Relaxed structures from a DFT study of an As vacancy near the interface of Al2O3 on cation-terminated In0.5Ga0.5As(001)

They can include metastable forms and reference structures, such as a clean host or a free molecule. Learned potentials proposed many of the starting structures, and made any amorphous part.

A periodic cell (Al58As47Ga28H2In28O98, net moment 1 μB), relaxed in r2SCAN:
261
Lattice="11.849 0 0 0 11.7451 0 0.4268 0.5867 31.418" pbc="T T T"
In 6.521 5.679 0.038
In 0.471 0.14 0.082
Ga 9.085 3.158 0.101
O 7.896 10.645 0.123
Ga 2.647 3.326 0.27
In 11.424 6.64 0.279
In 6.146 0.104 0.455
Ga 2.928 9.204 0.873
Ga 8.975 9.322 0.861
As 4.378 4.768 1.516
As 7.655 1.843 1.68
As 10.245 4.747 1.663
As 1.546 7.509 1.832
As 7.506 7.568 1.784
As 1.663 1.7 1.88
As 10.536 10.827 1.92
As 4.436 10.679 2.014
In 5.917 3.299 3.083
In 11.851 3.248 3.168
Ga 3.107 6.122 3.18
Ga 8.882 6.146 3.221
Ga 9.016 0.409 3.287
In 0.09 9.158 3.327
Ga 3.033 0.377 3.43
In 6.026 9.104 3.388
As 1.691 4.67 4.622
As 7.505 4.715 4.651
As 10.291 7.623 4.679
As 4.33 7.65 4.718
As 4.508 1.817 4.754
As 10.228 1.909 4.811
As 1.682 10.586 4.816
As 7.611 10.72 4.812
Ga 3.07 3.265 6.128
In 0.108 6.163 6.1
In 5.943 6.171 6.148
Ga 8.926 9.088 6.149
In 11.902 0.392 6.169
Ga 3.046 9.117 6.236
Ga 8.785 3.341 6.268
In 6.138 0.559 6.471
As 1.743 1.756 7.621
As 4.486 4.599 7.637
As 10.361 4.707 7.606
As 1.721 7.563 7.63
As 7.606 7.594 7.619
As 10.361 10.528 7.599
As 4.461 10.582 7.628
In 6.345 2.818 8.509
In 11.956 3.2 9.042
Ga 3.105 0.267 9.11
Ga 3.099 6.066 9.083
Ga 8.988 6.11 9.083
In 5.991 9.042 9.071
In 11.958 9.015 9.099
Ga 9.237 11.654 9.411
As 7.588 4.49 10.347
As 4.562 1.801 10.395
As 1.685 4.664 10.546
As 1.691 10.527 10.532
As 10.383 1.705 10.563
As 4.439 7.531 10.555
As 10.351 7.549 10.572
As 7.575 10.431 10.652
Ga 3.12 3.183 11.901
In 6.072 5.99 11.938
In 6.019 0.337 11.995
Ga 8.958 3.204 11.965
Ga 3.026 9.006 11.954
In 11.963 6.105 12.075
Ga 8.985 8.945 12.074
In 11.977 11.944 12.082
As 4.418 10.481 13.328
As 1.716 1.799 13.426
As 7.644 1.779 13.475
As 4.434 4.611 13.453
As 10.362 4.594 13.507
As 7.635 7.459 13.523
As 1.684 7.618 13.536
As 10.327 10.444 13.493
Ga 3.093 11.984 14.725
In 6.009 9.078 14.839
Ga 3.078 6.09 14.902
Ga 9 12.001 14.874
In 5.984 3.165 14.993
Ga 9.03 6.012 15.046
In 11.958 3.176 15.058
In 11.829 8.962 15.065
As 1.624 10.687 16.194
As 4.505 1.448 16.319
As 7.462 10.721 16.268
As 4.51 7.538 16.358
As 10.384 1.552 16.467
As 7.653 4.511 16.521
As 1.78 4.686 16.454
As 10.385 7.404 16.662
Ga 2.917 9.039 17.394
Ga 8.77 9.094 17.478
Ga 3.079 2.896 17.612
In 6.431 6.428 17.781
In 0.44 0.472 18.006
Ga 8.891 2.791 17.981
O 1.535 7.995 18.133
In 6.09 0.374 18.264
In 0.516 6.173 18.282
O 7.392 8.149 18.377
O 1.628 2.118 18.572
O 7.858 1.475 18.907
O 4.342 3.331 18.927
H 9.671 3.665 18.998
O 2.833 10.011 19.072
O 8.764 10.161 19.094
O 3.376 6.024 19.496
O 4.345 0.7 19.588
Al 1.368 8.978 19.571
O 0.744 4.622 19.748
Al 7.24 9.293 19.74
O 5.745 10.25 19.651
Al 4.587 4.839 19.771
O 6.079 5.831 19.777
O 11.519 9.34 19.817
O 11.677 11.766 19.939
Al 1.171 2.953 20.059
Al 10.207 10.643 20.108
Al 4.055 10.786 20.132
O 11.813 6.963 20.455
Al 4.395 2.246 20.563
Al 8.031 1.476 20.731
O 11.488 2.504 20.813
O 6.296 2.21 20.88
O 2.283 8.322 20.938
Al 3.118 6.816 20.983
O 9.595 0.492 21.097
O 2.619 2.932 21.078
Al 0.483 5.515 21.233
O 7.217 8.213 21.18
Al 6.219 6.717 21.345
Al 11.028 8.343 21.322
O 4.772 4.029 21.36
O 9.61 9.539 21.39
O 8.59 3.1 21.483
Al 11.449 0.844 21.616
O 3.213 10.622 21.786
Al 10.318 3.288 21.934
Al 6.732 3.694 21.893
O 7.366 11.932 21.91
O 2.146 5.663 21.978
O 4.572 6.936 21.972
O 4.328 1.202 22.163
O 10.984 4.913 22.219
O 6.953 5.444 22.344
O 1.271 0.927 22.379
Al 3.093 4.082 22.428
O 9.919 7.394 22.459
Al 8.517 8.558 22.482
O 0.356 9.055 22.512
Al 2.175 9.253 22.457
Al 6.008 1.092 22.604
Al 9.001 11.502 22.796
Al 2.895 12.109 22.812
O 10.884 11.445 23.011
O 11.032 2.329 23.248
O 6.544 2.703 23.344
Al 10.305 6.031 23.477
O 1.628 3.751 23.602
O 2.898 8.105 23.625
O 4.181 4.759 23.687
O 8.573 9.969 23.654
Al 1.061 2.063 23.785
Al 3.823 6.565 23.792
O 7.621 7.694 23.819
Al 11.824 10.229 23.807
O 8.859 1.174 23.941
Al 7.3 5.992 24.03
O 1.81 10.338 24.056
O 8.973 5.18 24.23
O 6.193 0.468 24.371
O 2.82 1.293 24.352
O 11.772 6.364 24.436
Al 7.353 1.787 24.592
Al 1.203 5.109 24.726
O 5.292 6.816 24.73
Al 10.33 1.69 24.899
Al 8.189 8.949 25.086
Al 2.417 8.986 25.09
O 12.109 1.455 25.23
Al 5.053 4.675 25.242
O 6.817 4.799 25.242
O 2.649 5.946 25.246
O 11.037 9.566 25.232
O 6.366 9.554 25.382
O 9.484 7.575 25.55
Al 8.552 4.154 25.711
Al 11.416 7.777 25.7
O 10.254 3.369 25.786
Al 3.709 1.477 25.881
Al 5.408 8.168 25.886
Al 6.094 11.236 25.852
O 4.638 3.046 25.965
O 7.847 2.531 26.057
O 1.258 8.324 26.209
O 3.74 8.764 26.215
O 9.762 0.511 26.27
O 1.05 4.311 26.311
O 4.588 11.818 26.536
O 8.6 9.713 26.685
Al 10.296 10.519 26.695
Al 0.755 1.059 26.841
O 4.543 5.377 26.908
Al 2.631 5.118 27.022
O 2.408 1.506 27.122
Al 11.433 3.677 27.096
O 11.149 6.58 27.054
Al 9.383 6.668 27.058
O 6.574 7.488 27.084
O 12.109 11.186 27.069
O 6.962 12.063 27.205
O 8.729 5.058 27.255
Al 8.472 1.295 27.368
Al 2.609 8.11 27.601
Al 4.869 3.678 27.738
O 11.562 2.078 27.874
O 1.925 6.466 27.983
Al 7.629 8.858 28.028
Al 5.603 6.352 28.136
O 3.116 3.825 28.216
O 10.821 9.469 28.214
O 4.169 7.577 28.42
O 6.049 9.733 28.429
Al 5.424 12.113 28.353
O 4.925 2.104 28.468
O 8.786 2.685 28.537
O 6.271 4.635 28.483
Al 12.114 6.223 28.455
O 8.865 7.484 28.466
Al 12.215 10.426 28.626
Al 8.015 4.242 28.728
O 11.758 4.51 28.691
O 1.963 9.537 28.698
Al 3.091 1.967 28.761
O 9.251 12.069 28.817
O 3.716 11.915 29.144
Al 10.582 1.413 29.239
Al 5.196 8.59 29.433
Al 9.985 8.497 29.465
O 8.428 9.524 29.516
O 11.432 7.205 29.684
O 11.761 11.779 29.737
O 6.193 7.143 29.751
Al 3.024 10.492 29.773
Al 8.083 11.185 29.786
O 6.522 12.043 29.833
O 1.723 2.144 29.923
Al 0.64 3.552 30.027
O 8.326 4.779 30.441
O 10.892 2.692 30.572
O 4.185 9.404 30.594
H 4.11 3.234 30.732
O 1.485 4.666 31.078
O 10.445 8.84 31.188
O 2.147 10.808 31.264

A periodic cell (Al58As47Ga28H2In28O98, charge +1), relaxed in r2SCAN:
261
Lattice="11.849 0 0 0 11.7451 0 0.4268 0.5867 31.418" pbc="T T T"
In 6.539 5.674 0.032
In 0.483 0.146 0.06
Ga 9.112 3.165 0.094
O 7.909 10.647 0.121
Ga 2.674 3.33 0.238
In 11.459 6.649 0.27
In 6.153 0.095 0.447
Ga 8.995 9.326 0.845
Ga 2.946 9.21 0.871
As 4.401 4.773 1.524
As 7.668 1.841 1.662
As 10.269 4.761 1.657
As 1.726 1.686 1.849
As 1.572 7.513 1.838
As 7.521 7.581 1.78
As 10.554 10.83 1.913
As 4.459 10.674 2.025
In 0.093 3.277 3.08
In 5.919 3.262 3.061
Ga 8.992 0.388 3.245
Ga 3.141 6.136 3.186
Ga 8.914 6.181 3.199
In 0.111 9.166 3.317
Ga 3.067 0.379 3.437
In 6.054 9.116 3.406
As 1.71 4.687 4.618
As 7.501 4.737 4.625
As 10.358 1.844 4.702
As 4.375 7.642 4.74
As 10.306 7.646 4.682
As 4.53 1.821 4.776
As 1.713 10.581 4.812
As 7.611 10.762 4.84
Ga 9.227 3.606 5.852
Ga 3.079 3.277 6.121
In 0.153 6.211 6.09
Ga 8.94 9.12 6.144
In 0.112 0.366 6.208
In 5.97 6.173 6.208
Ga 3.091 9.137 6.236
In 6.187 0.655 6.537
As 1.773 1.764 7.633
As 10.402 4.731 7.63
As 1.738 7.602 7.645
As 7.617 7.632 7.627
As 10.361 10.545 7.611
As 4.499 10.62 7.632
As 4.46 4.615 7.655
In 6.144 2.806 8.714
Ga 3.086 0.233 9.126
In 0.127 3.168 9.07
Ga 3.084 6.087 9.102
Ga 8.947 6.122 9.083
In 11.939 9.017 9.114
In 5.985 9.058 9.095
Ga 9.227 11.669 9.422
As 7.574 4.487 10.355
As 4.474 1.737 10.507
As 1.673 10.517 10.55
As 10.376 1.71 10.578
As 1.67 4.679 10.557
As 4.435 7.537 10.566
As 10.339 7.534 10.573
As 7.578 10.437 10.665
Ga 3.073 3.204 11.956
Ga 8.954 3.208 11.985
In 6.065 5.999 11.959
Ga 3.018 9.004 11.975
In 6.03 0.311 12.056
In 11.95 6.109 12.1
Ga 8.981 8.94 12.086
In 11.969 11.946 12.106
As 4.405 10.469 13.356
As 1.692 1.802 13.46
As 7.645 1.788 13.495
As 4.429 4.617 13.469
As 10.353 4.595 13.523
As 7.631 7.462 13.534
As 10.323 10.438 13.502
As 1.677 7.62 13.551
Ga 3.088 11.989 14.746
Ga 3.072 6.095 14.923
In 6.005 9.073 14.866
Ga 9.001 11.999 14.89
In 5.978 3.17 15.016
In 11.941 3.182 15.093
Ga 9.026 6.018 15.064
In 11.826 8.964 15.088
As 1.623 10.688 16.206
As 4.505 1.447 16.332
As 7.46 10.724 16.278
As 4.51 7.533 16.376
As 10.382 1.545 16.485
As 7.653 4.515 16.532
As 1.777 4.69 16.469
As 10.384 7.404 16.676
Ga 2.922 9.042 17.405
Ga 8.773 9.098 17.49
Ga 3.081 2.897 17.625
In 6.437 6.43 17.798
In 0.446 0.47 18.025
Ga 8.891 2.788 17.996
O 1.536 8.002 18.137
In 6.095 0.374 18.284
In 0.527 6.178 18.307
O 7.392 8.156 18.384
O 1.63 2.12 18.578
O 7.861 1.474 18.916
O 4.348 3.335 18.931
H 9.674 3.672 19.001
O 2.839 10.015 19.077
O 8.768 10.166 19.101
O 3.38 6.028 19.501
O 4.348 0.704 19.592
Al 1.372 8.984 19.58
O 5.753 10.259 19.656
O 0.752 4.622 19.758
Al 4.59 4.841 19.779
O 6.083 5.833 19.786
Al 7.246 9.298 19.752
O 11.522 9.34 19.819
O 11.683 11.766 19.951
Al 1.176 2.953 20.07
Al 10.211 10.646 20.119
Al 4.06 10.79 20.141
O 11.821 6.962 20.459
Al 4.402 2.248 20.573
Al 8.037 1.477 20.744
O 11.491 2.504 20.816
O 6.301 2.213 20.887
O 2.289 8.324 20.942
Al 3.125 6.819 20.991
O 9.6 0.492 21.107
O 2.627 2.932 21.084
Al 0.492 5.516 21.244
O 7.222 8.216 21.188
Al 11.034 8.344 21.327
O 4.778 4.031 21.367
Al 6.226 6.719 21.355
O 9.616 9.538 21.395
O 8.596 3.102 21.489
Al 11.453 0.849 21.63
O 3.22 10.623 21.791
Al 10.324 3.291 21.939
Al 6.739 3.696 21.9
O 7.37 11.934 21.92
O 2.155 5.665 21.986
O 4.579 6.938 21.978
O 4.335 1.201 22.168
O 10.993 4.913 22.227
O 1.278 0.928 22.385
Al 3.103 4.083 22.434
O 6.96 5.445 22.351
O 9.927 7.395 22.465
Al 8.525 8.559 22.489
O 0.363 9.059 22.514
Al 2.182 9.254 22.463
Al 6.013 1.095 22.615
Al 9.005 11.506 22.808
Al 2.902 12.108 22.818
O 10.888 11.449 23.025
O 11.04 2.327 23.249
O 6.549 2.707 23.353
Al 10.316 6.033 23.483
O 1.637 3.753 23.607
O 2.908 8.106 23.631
O 4.191 4.76 23.693
O 8.581 9.971 23.662
Al 1.072 2.066 23.789
Al 3.834 6.567 23.797
O 7.631 7.695 23.827
Al 11.832 10.231 23.811
O 8.861 1.181 23.951
Al 7.311 5.993 24.036
O 1.819 10.339 24.061
O 8.985 5.182 24.236
O 6.197 0.474 24.381
O 2.829 1.293 24.357
O 11.784 6.367 24.44
Al 7.356 1.795 24.605
Al 1.215 5.112 24.729
O 5.304 6.813 24.737
Al 10.341 1.689 24.898
Al 8.2 8.95 25.092
Al 2.429 8.988 25.095
O 12.12 1.461 25.235
Al 5.066 4.675 25.244
O 6.83 4.798 25.249
O 11.048 9.566 25.237
O 2.663 5.947 25.255
O 6.378 9.554 25.391
O 9.494 7.575 25.555
Al 8.565 4.154 25.713
Al 11.429 7.778 25.702
O 10.263 3.367 25.787
Al 3.721 1.477 25.882
Al 5.42 8.167 25.89
Al 6.103 11.235 25.857
O 4.652 3.045 25.97
O 7.854 2.533 26.076
O 1.27 8.325 26.216
O 3.753 8.765 26.22
O 9.775 0.511 26.273
O 1.062 4.315 26.316
O 4.599 11.819 26.547
O 8.613 9.712 26.694
Al 10.309 10.518 26.697
Al 0.765 1.063 26.843
O 4.559 5.376 26.917
Al 2.646 5.119 27.024
O 2.42 1.506 27.126
Al 11.444 3.68 27.093
O 11.161 6.581 27.056
Al 9.396 6.665 27.059
O 6.586 7.489 27.093
O 12.119 11.19 27.072
O 6.972 12.061 27.211
O 8.749 5.051 27.261
Al 8.485 1.287 27.365
Al 2.621 8.111 27.603
Al 4.884 3.678 27.741
O 11.58 2.086 27.881
O 1.942 6.466 27.99
Al 7.645 8.852 28.033
Al 5.617 6.348 28.138
O 3.128 3.825 28.221
O 10.834 9.47 28.221
O 4.182 7.579 28.426
O 6.071 9.735 28.445
Al 5.433 12.115 28.351
O 4.939 2.106 28.477
O 6.293 4.629 28.489
Al 12.13 6.225 28.451
O 8.88 7.478 28.472
O 8.836 2.677 28.554
Al 12.224 10.435 28.63
Al 8.038 4.234 28.727
O 11.769 4.514 28.694
O 1.971 9.539 28.706
Al 3.106 1.968 28.757
O 9.256 12.058 28.813
Al 10.562 1.439 29.228
O 3.727 11.918 29.152
Al 5.209 8.59 29.437
Al 10.002 8.492 29.465
O 8.443 9.512 29.532
O 11.449 7.201 29.687
O 11.761 11.794 29.736
O 6.203 7.138 29.76
Al 3.036 10.492 29.773
Al 8.089 11.176 29.78
O 6.532 12.042 29.835
O 1.751 2.155 29.936
Al 0.658 3.557 30.021
O 8.341 4.777 30.447
O 10.91 2.7 30.582
O 4.2 9.408 30.6
H 4.164 3.285 30.707
O 1.498 4.666 31.088
O 10.471 8.839 31.19
O 2.16 10.811 31.269

A periodic cell (Al58As47Ga28H2In28O98, charge +3), relaxed in r2SCAN:
261
Lattice="11.849 0 0 0 11.7451 0 0.4268 0.5867 31.418" pbc="T T T"
In 0.467 0.155 0.042
In 6.533 5.672 0.013
Ga 9.102 3.172 0.087
O 7.898 10.663 0.123
Ga 2.652 3.331 0.213
In 11.464 6.646 0.261
In 6.14 0.102 0.446
Ga 8.985 9.333 0.824
Ga 2.93 9.213 0.858
As 4.393 4.769 1.505
As 10.26 4.766 1.649
As 7.665 1.841 1.659
As 1.723 1.685 1.842
As 1.571 7.507 1.83
As 7.514 7.582 1.759
As 10.546 10.832 1.904
As 4.446 10.672 2.019
In 5.91 3.263 3.038
In 0.073 3.269 3.06
Ga 8.986 0.385 3.234
Ga 3.138 6.124 3.169
Ga 8.904 6.183 3.182
In 0.109 9.163 3.291
Ga 3.057 0.375 3.428
In 6.046 9.105 3.38
As 1.713 4.664 4.594
As 7.496 4.731 4.607
As 10.354 1.835 4.696
As 4.372 7.631 4.721
As 10.305 7.643 4.658
As 4.524 1.822 4.754
As 1.709 10.565 4.799
As 7.605 10.746 4.82
Ga 9.221 3.603 5.833
Ga 3.074 3.267 6.115
In 0.155 6.202 6.055
Ga 8.939 9.107 6.126
In 0.106 0.35 6.19
In 5.959 6.158 6.189
Ga 3.085 9.113 6.22
In 6.178 0.637 6.493
As 1.776 1.738 7.617
As 4.464 4.594 7.645
As 10.415 4.728 7.6
As 1.74 7.571 7.625
As 7.62 7.61 7.602
As 10.365 10.521 7.598
As 4.493 10.609 7.598
In 6.153 2.764 8.666
In 0.126 3.154 9.044
Ga 3.086 0.205 9.123
Ga 3.079 6.053 9.081
Ga 8.957 6.106 9.068
In 5.974 9.037 9.062
In 11.931 8.98 9.085
Ga 9.236 11.643 9.412
As 7.596 4.444 10.3
As 4.484 1.709 10.485
As 1.676 4.636 10.548
As 4.428 7.517 10.528
As 1.674 10.47 10.523
As 10.384 1.701 10.555
As 10.341 7.508 10.569
As 7.559 10.414 10.638
In 6.101 5.973 11.869
Ga 3.08 3.149 11.952
Ga 8.96 3.189 11.968
Ga 3.007 8.955 11.963
In 6.025 0.282 12.057
In 11.954 6.072 12.094
Ga 8.958 8.932 12.07
In 11.97 11.917 12.064
As 4.389 10.428 13.332
As 4.504 4.575 13.383
As 1.69 1.742 13.457
As 7.657 1.764 13.473
As 10.329 4.592 13.519
As 7.589 7.446 13.486
As 1.673 7.584 13.548
As 10.308 10.437 13.46
Ga 3.182 6.067 14.827
Ga 3.055 11.889 14.777
In 5.965 9.033 14.878
Ga 8.997 11.979 14.907
In 6.014 3.161 15.011
In 11.821 3.041 15.064
Ga 9.011 6.067 15.065
In 11.752 8.927 15.066
As 1.992 4.377 16.182
As 1.581 10.587 16.222
As 7.409 10.719 16.249
As 4.601 1.329 16.273
As 4.466 7.497 16.404
As 7.674 4.51 16.526
As 10.387 1.44 16.563
As 10.336 7.43 16.661
Ga 2.88 9.011 17.537
Ga 8.755 9.114 17.509
Ga 3.189 2.667 17.663
In 6.472 6.439 17.788
Ga 8.912 2.777 18.017
In 0.547 12.081 18.128
In 1.643 5.765 18.237
O 1.491 7.831 18.182
In 6.133 0.358 18.368
O 7.376 8.178 18.41
O 1.649 2.094 18.601
O 7.866 1.485 18.941
O 4.35 3.361 18.929
H 9.68 3.681 19.007
O 3.058 10.047 18.984
O 8.733 10.208 19.098
O 3.363 6.021 19.521
O 4.359 0.76 19.59
Al 0.91 8.394 19.726
O 5.829 10.355 19.714
O 0.802 4.649 19.785
Al 4.63 4.834 19.804
O 6.06 5.878 19.781
Al 7.259 9.324 19.787
O 11.278 9.283 19.812
O 11.679 11.726 20.018
Al 1.188 2.942 20.099
Al 10.141 10.7 20.145
Al 4.086 10.82 20.138
Al 4.418 2.261 20.624
O 11.883 7.104 20.658
Al 8.03 1.507 20.777
O 11.487 2.532 20.807
O 6.304 2.25 20.901
O 2.283 8.357 20.868
Al 3.136 6.87 21.048
O 9.593 0.548 21.114
O 2.642 2.944 21.097
O 7.201 8.241 21.214
Al 0.481 5.555 21.265
O 4.773 4.056 21.384
Al 6.236 6.736 21.367
O 8.588 3.138 21.504
Al 10.889 8.444 21.457
O 9.498 9.673 21.49
Al 11.437 0.881 21.668
O 3.228 10.649 21.777
Al 10.317 3.322 21.938
Al 6.767 3.711 21.938
O 7.362 11.956 21.935
O 2.163 5.683 21.975
O 4.594 6.955 21.974
O 4.337 1.207 22.188
O 10.95 4.967 22.199
O 1.274 0.955 22.392
O 6.956 5.467 22.367
Al 2.159 9.301 22.4
Al 3.091 4.101 22.455
O 9.832 7.455 22.506
O 0.331 9.156 22.495
Al 8.422 8.624 22.564
Al 6.008 1.096 22.656
Al 8.99 11.505 22.825
Al 2.891 12.11 22.836
O 10.866 11.493 23.061
O 11.037 2.35 23.234
O 6.538 2.719 23.377
Al 10.273 6.07 23.491
O 1.611 3.789 23.6
O 2.867 8.118 23.573
O 4.173 4.777 23.709
O 8.526 10.014 23.74
Al 1.076 2.091 23.801
Al 3.8 6.582 23.842
Al 11.842 10.298 23.841
O 8.847 1.21 23.949
O 7.574 7.729 23.877
O 1.834 10.382 24.038
Al 7.267 6.023 24.068
O 8.954 5.214 24.245
O 6.187 0.487 24.405
O 2.819 1.327 24.361
O 11.757 6.399 24.42
Al 7.349 1.806 24.632
Al 1.184 5.144 24.734
O 5.288 6.832 24.743
Al 10.329 1.702 24.892
Al 2.418 9.003 25.056
O 12.108 1.476 25.232
O 2.632 5.984 25.248
Al 8.17 8.972 25.152
O 11.036 9.597 25.236
Al 5.056 4.658 25.253
O 6.812 4.805 25.263
O 6.359 9.574 25.431
O 9.477 7.603 25.566
Al 8.555 4.169 25.716
Al 11.41 7.812 25.702
O 10.255 3.386 25.773
Al 3.702 1.486 25.895
Al 5.408 8.18 25.906
Al 6.083 11.251 25.881
O 4.64 3.044 25.983
O 7.844 2.553 26.097
O 1.259 8.351 26.186
O 3.735 8.78 26.186
O 9.758 0.529 26.271
O 1.049 4.337 26.313
O 4.578 11.832 26.566
O 8.603 9.73 26.737
Al 10.293 10.54 26.71
Al 0.745 1.083 26.848
O 4.54 5.381 26.91
Al 2.631 5.136 27.029
O 11.154 6.601 27.046
O 2.4 1.521 27.134
Al 11.427 3.701 27.089
Al 9.388 6.679 27.066
O 6.592 7.493 27.091
O 12.098 11.21 27.071
O 6.952 12.084 27.225
O 8.75 5.06 27.265
Al 8.472 1.295 27.37
Al 2.608 8.137 27.576
Al 4.867 3.691 27.75
O 11.564 2.11 27.882
O 1.932 6.493 27.979
Al 5.611 6.356 28.127
Al 7.644 8.852 28.064
O 3.109 3.843 28.227
O 10.831 9.477 28.224
Al 12.123 6.244 28.441
O 4.18 7.604 28.388
Al 5.415 12.143 28.365
O 4.92 2.127 28.497
O 6.287 4.637 28.48
O 8.877 7.48 28.488
O 6.082 9.738 28.471
O 8.848 2.682 28.569
Al 12.212 10.453 28.627
Al 8.032 4.238 28.723
O 11.758 4.534 28.689
O 1.961 9.558 28.689
Al 3.088 1.982 28.763
O 9.239 12.058 28.808
Al 10.527 1.467 29.22
O 3.711 11.936 29.165
Al 5.193 8.594 29.434
Al 10.007 8.499 29.472
O 8.448 9.512 29.564
O 11.447 7.211 29.685
O 11.741 11.816 29.729
O 6.176 7.136 29.756
Al 3.02 10.502 29.765
Al 8.071 11.177 29.777
O 6.518 12.056 29.841
O 1.74 2.177 29.949
Al 0.637 3.573 30.015
O 8.327 4.779 30.447
O 10.896 2.716 30.585
O 4.177 9.409 30.593
H 4.163 3.307 30.697
O 1.475 4.678 31.096
O 10.481 8.841 31.2
O 2.139 10.812 31.265
